Relaxed surfaces of Pt5ScSi (P4/mmm)

Miller indices refer to the conventional cell with roughly a = 4.0 Å, c = 6.9 Å. A slab's termination, or an adsorbate's site, needn't be the most stable one. Unless it was free, the lattice is the bulk crystal's, which may come from another functional.

A (001) slab (20 Pt, 4 Sc and 4 Si atoms), relaxed in r2SCAN:
28
Lattice="5.5837 0 0 0 5.5837 0 0 0 28.9523" pbc="T T F"
Si 0 0 7.898
Pt 1.459 1.459 8.938
Pt 4.125 1.459 8.938
Pt 1.459 4.125 8.938
Pt 4.125 4.125 8.938
Pt 0 0 10.93
Sc 2.792 0 10.967
Sc 0 2.792 10.967
Pt 2.792 2.792 10.982
Pt 1.39 1.39 13.015
Pt 4.194 1.39 13.015
Pt 1.39 4.194 13.015
Pt 4.194 4.194 13.015
Si 0 0 14.497
Si 2.792 2.792 14.455
Pt 1.402 1.402 15.937
Pt 4.182 1.402 15.937
Pt 1.402 4.182 15.937
Pt 4.182 4.182 15.937
Pt 0 0 17.971
Sc 2.792 0 17.985
Sc 0 2.792 17.985
Pt 2.792 2.792 18.022
Pt 1.333 1.333 20.014
Pt 4.251 1.333 20.014
Pt 1.333 4.251 20.014
Pt 4.251 4.251 20.014
Si 2.792 2.792 21.054

A (001) slab (10 Pt, 2 Sc and 2 Si atoms), relaxed in r2SCAN with the first 7 atoms held:
14
Lattice="3.9483 0 0 0 3.9483 0 0 0 27.49" pbc="T T F"
Pt 0 0 10.963
Sc 1.974 1.974 10.963
Pt 1.974 0 13.014
Pt 0 1.974 13.014
Si 0 0 14.476
Pt 1.974 0 15.938
Pt 0 1.974 15.938
Si 0 0 7.614
Pt 1.974 0 8.894
Pt 0 1.974 8.894
Pt 0 0 17.999
Sc 1.974 1.974 18.005
Pt 1.974 0 19.92
Pt 0 1.974 19.92

A (112) slab (25 Pt, 5 Sc and 5 Si atoms), relaxed in r2SCAN:
35
Lattice="5.5837 0 0 0 8.9747 0 0 0 24.0089" pbc="T T F"
Pt 1.347 3.005 7.491
Pt 4.236 3.005 7.491
Pt 0 5.42 7.598
Si 2.792 0.966 7.688
Sc 2.792 5.476 7.663
Pt 1.388 7.934 7.829
Pt 4.196 7.934 7.829
Pt 1.394 1.245 9.652
Pt 4.189 1.245 9.652
Sc 0 3.749 9.789
Pt 2.792 3.727 9.803
Si 0 8.228 9.799
Pt 1.401 6.217 10.02
Pt 4.183 6.217 10.02
Pt 1.393 8.533 11.826
Pt 4.19 8.533 11.826
Pt 0 2.027 12.004
Sc 2.792 2.027 12.004
Si 2.792 6.514 12.004
Pt 1.393 4.495 12.183
Pt 4.19 4.495 12.183
Pt 1.401 6.811 13.989
Pt 4.183 6.811 13.989
Sc 0 0.304 14.22
Pt 2.792 0.326 14.206
Si 0 4.8 14.21
Pt 1.394 2.808 14.357
Pt 4.189 2.808 14.357
Pt 1.388 5.094 16.18
Pt 4.196 5.094 16.18
Si 2.792 3.088 16.321
Sc 2.792 7.552 16.346
Pt 0 7.608 16.411
Pt 1.347 1.048 16.518
Pt 4.236 1.048 16.518

A (113) slab (60 Pt, 12 Sc and 12 Si atoms), relaxed in r2SCAN:
84
Lattice="5.5837 0 0 0 21.8647 0 0 0 25.6658" pbc="T T F"
Pt 1.482 4.624 7.565
Pt 4.102 4.624 7.565
Si 0 2.882 7.844
Pt 1.381 15.34 7.852
Pt 4.203 15.34 7.852
Sc 0 6.826 8.334
Pt 2.792 6.858 8.263
Pt 0 17.597 8.378
Sc 2.792 17.623 8.498
Pt 1.408 9.148 9.03
Pt 4.176 9.148 9.03
Pt 1.374 19.914 9.096
Pt 4.21 19.914 9.096
Si 0 11.102 9.28
Si 2.792 21.834 9.283
Pt 1.43 1.987 9.419
Pt 4.154 1.987 9.419
Pt 1.432 13.054 9.442
Pt 4.152 13.054 9.442
Pt 0 4.474 10.015
Sc 2.792 4.531 9.992
Sc 0 15.45 10.176
Pt 2.792 15.402 10.193
Pt 1.392 6.904 10.764
Pt 4.191 6.904 10.764
Pt 1.397 17.819 10.943
Pt 4.186 17.819 10.943
Si 2.792 8.931 10.999
Si 0 19.829 11.13
Pt 1.403 10.949 11.264
Pt 4.181 10.949 11.264
Pt 1.396 21.819 11.31
Pt 4.187 21.819 11.31
Sc 0 2.348 11.898
Pt 2.792 2.353 11.874
Pt 0 13.29 11.927
Sc 2.792 13.292 11.931
Pt 1.397 4.741 12.503
Pt 4.186 4.741 12.503
Si 0 6.775 12.742
Pt 1.396 15.667 12.656
Pt 4.187 15.667 12.656
Si 2.792 17.705 12.924
Pt 1.395 8.812 13.01
Pt 4.188 8.812 13.01
Pt 1.394 19.738 13.163
Pt 4.189 19.738 13.163
Sc 0 11.187 13.735
Pt 2.792 11.189 13.739
Pt 0 0.261 13.792
Sc 2.792 0.267 13.768
Pt 1.395 2.66 14.356
Pt 4.188 2.66 14.356
Pt 1.389 13.531 14.402
Pt 4.195 13.531 14.402
Si 2.792 4.65 14.536
Pt 1.394 6.661 14.723
Pt 4.189 6.661 14.723
Si 0 15.548 14.667
Pt 1.399 17.576 14.902
Pt 4.184 17.576 14.902
Sc 2.792 9.03 15.49
Pt 0 9.077 15.473
Sc 0 19.949 15.674
Pt 2.792 20.005 15.651
Pt 1.362 0.627 16.247
Pt 4.222 0.627 16.247
Pt 1.36 11.426 16.224
Pt 4.223 11.426 16.224
Si 0 2.646 16.383
Si 2.792 13.377 16.386
Pt 1.418 4.565 16.569
Pt 4.166 4.565 16.569
Pt 1.384 15.332 16.636
Pt 4.2 15.332 16.636
Sc 0 6.857 17.167
Pt 2.792 6.882 17.288
Sc 2.792 17.654 17.332
Pt 0 17.622 17.402
Pt 1.411 9.139 17.814
Pt 4.173 9.139 17.814
Si 2.792 21.597 17.822
Pt 1.31 19.856 18.101
Pt 4.274 19.856 18.101

A (111) slab (40 Pt, 8 Sc and 8 Si atoms), relaxed in r2SCAN:
56
Lattice="5.5837 0 0 0 15.121 0 0 0 25.2781" pbc="T T F"
Si 0 3.036 7.782
Pt 1.44 1.279 8.212
Pt 4.143 1.279 8.212
Pt 1.427 8.943 8.4
Pt 4.157 8.943 8.4
Sc 0 14.019 8.747
Pt 2.792 13.979 8.728
Pt 0 6.573 8.753
Sc 2.792 6.604 8.823
Pt 1.41 4.197 9.216
Pt 4.173 4.197 9.216
Pt 1.459 11.665 9.27
Pt 4.124 11.665 9.27
Si 2.792 2.26 9.992
Si 0 9.874 10.092
Pt 1.399 0.338 10.783
Pt 4.185 0.338 10.783
Pt 1.397 7.932 10.898
Pt 4.187 7.932 10.898
Sc 0 5.518 11.305
Pt 2.792 5.506 11.348
Pt 0 13.023 11.297
Sc 2.792 13.033 11.293
Pt 1.404 3.079 11.839
Pt 4.18 3.079 11.839
Pt 1.395 10.642 11.937
Pt 4.189 10.642 11.937
Si 0 1.201 12.57
Si 2.792 8.765 12.708
Pt 1.397 14.445 13.342
Pt 4.187 14.445 13.342
Pt 1.388 6.887 13.439
Pt 4.195 6.887 13.439
Pt 0 4.461 13.93
Sc 2.792 4.448 13.974
Sc 0 12.054 13.986
Pt 2.792 12.064 13.981
Pt 1.395 2.035 14.38
Pt 4.189 2.035 14.38
Pt 1.393 9.628 14.495
Pt 4.19 9.628 14.495
Si 2.792 0.092 15.186
Si 0 7.707 15.286
Pt 1.333 13.422 16.008
Pt 4.251 13.422 16.008
Pt 1.381 5.77 16.062
Pt 4.202 5.77 16.062
Sc 0 3.362 16.455
Pt 2.792 3.394 16.525
Sc 2.792 11.069 16.531
Pt 0 11.108 16.55
Pt 1.365 1.024 16.879
Pt 4.219 1.024 16.879
Pt 1.351 8.688 17.066
Pt 4.232 8.688 17.066
Si 2.792 6.931 17.496
